Relaxed point defects in Ti2Si (P-62m)

Each is one defect in a periodic cell, named by the atoms that it adds and removes. Nearby atoms may have rearranged, and its site needn't be the most stable one. Unless it was free, the lattice is the bulk crystal's, which may come from another functional.

One Ti vacancy (Si18Ti35, net moment 1.7 μB), relaxed in r2SCAN:
53
Lattice="6.8599 0 -6.9163 -3.43 5.9409 -6.9163 3.43 5.9409 6.9163" pbc="T T T"
Si 3.772 5.941 -12.33
Si 3.394 5.941 -8.669
Ti 4.82 3.556 -8.649
Ti 0.654 5.941 -8.647
Ti 4.82 8.325 -8.649
Ti 5.965 1.564 -6.927
Si 3.435 2 -6.928
Si -0.009 3.988 -6.924
Ti 2.52 4.41 -6.924
Ti 5.201 5.941 -6.939
Ti 2.52 7.472 -6.924
Si -0.009 7.894 -6.924
Si 3.435 9.881 -6.928
Ti 5.965 10.318 -6.927
Ti 1.388 2.399 -5.195
Ti 4.834 3.561 -5.203
Ti 0.643 5.941 -5.217
Si 3.433 5.941 -5.192
Ti 7.55 5.941 -5.179
Ti 4.834 8.321 -5.203
Ti 1.388 9.483 -5.195
Ti 6.041 1.481 -3.596
Ti 6.041 10.401 -3.596
Si 3.475 1.974 -3.469
Si 0.01 3.956 -3.469
Si 6.893 3.957 -3.452
Ti 2.556 4.4 -3.462
Ti 5.231 5.941 -3.46
Ti 2.556 7.481 -3.462
Si 0.01 7.926 -3.469
Si 6.893 7.925 -3.452
Si 3.475 9.908 -3.469
Ti -1.634 5.941 -3.411
Ti 1.441 2.435 -1.768
Ti 1.441 9.447 -1.768
Ti 4.823 3.536 -1.746
Ti 0.69 5.941 -1.723
Si 3.451 5.941 -1.723
Ti 7.537 5.941 -1.703
Ti 4.823 8.346 -1.746
Si 0.018 3.969 0.001
Ti 2.56 4.376 -0.005
Ti 5.229 5.941 0.008
Ti 2.56 7.506 -0.005
Si 0.018 7.913 0.001
Si 3.419 5.941 1.726
Ti 7.55 5.941 1.678
Ti 1.433 2.451 1.776
Ti 1.433 9.431 1.776
Ti 5.24 5.941 3.393
Ti 2.612 4.47 3.574
Ti 2.612 7.411 3.574
Si 3.772 5.941 5.392

One Si vacancy (Si17Ti36), relaxed in r2SCAN:
53
Lattice="6.8599 0 -6.9163 -3.43 5.9409 -6.9163 3.43 5.9409 6.9163" pbc="T T T"
Si 3.43 5.941 -8.778
Ti 4.808 3.554 -8.662
Ti 0.674 5.941 -8.662
Ti 4.808 8.327 -8.662
Ti 2.557 4.428 -6.982
Ti 5.177 5.941 -6.982
Ti 2.557 7.454 -6.982
Si 3.443 1.996 -6.937
Si 0.008 3.98 -6.937
Si 6.84 3.958 -6.937
Si 0.008 7.902 -6.937
Si 6.84 7.924 -6.937
Si 3.443 9.885 -6.937
Ti 6.033 1.433 -6.628
Ti -1.776 5.941 -6.628
Ti 6.033 10.449 -6.628
Ti 1.382 2.393 -5.188
Ti 4.803 3.563 -5.197
Ti 0.684 5.941 -5.197
Si 3.43 5.941 -5.201
Ti 7.527 5.941 -5.188
Ti 4.803 8.319 -5.197
Ti 1.382 9.489 -5.188
Ti 6.031 1.435 -3.748
Ti -1.772 5.941 -3.748
Ti 6.031 10.446 -3.748
Ti 2.539 4.397 -3.457
Ti 5.212 5.941 -3.457
Ti 2.539 7.484 -3.457
Si 3.438 1.98 -3.435
Si -0.004 3.968 -3.435
Si 6.856 3.953 -3.435
Si -0.004 7.914 -3.435
Si 6.856 7.928 -3.435
Si 3.438 9.902 -3.435
Ti 4.815 3.541 -1.752
Ti 0.659 5.941 -1.752
Ti 4.815 8.34 -1.752
Ti 1.381 2.392 -1.692
Si 3.43 5.941 -1.729
Ti 7.527 5.941 -1.692
Ti 1.381 9.489 -1.692
Ti 2.544 4.406 0.003
Ti 5.203 5.941 0.003
Ti 2.544 7.476 0.003
Ti 1.466 2.54 1.739
Si 3.43 5.941 1.747
Ti 7.357 5.941 1.739
Ti 1.466 9.342 1.739
Ti 2.559 4.433 3.52
Ti 5.171 5.941 3.52
Ti 2.559 7.449 3.52
Si 3.43 5.941 5.317
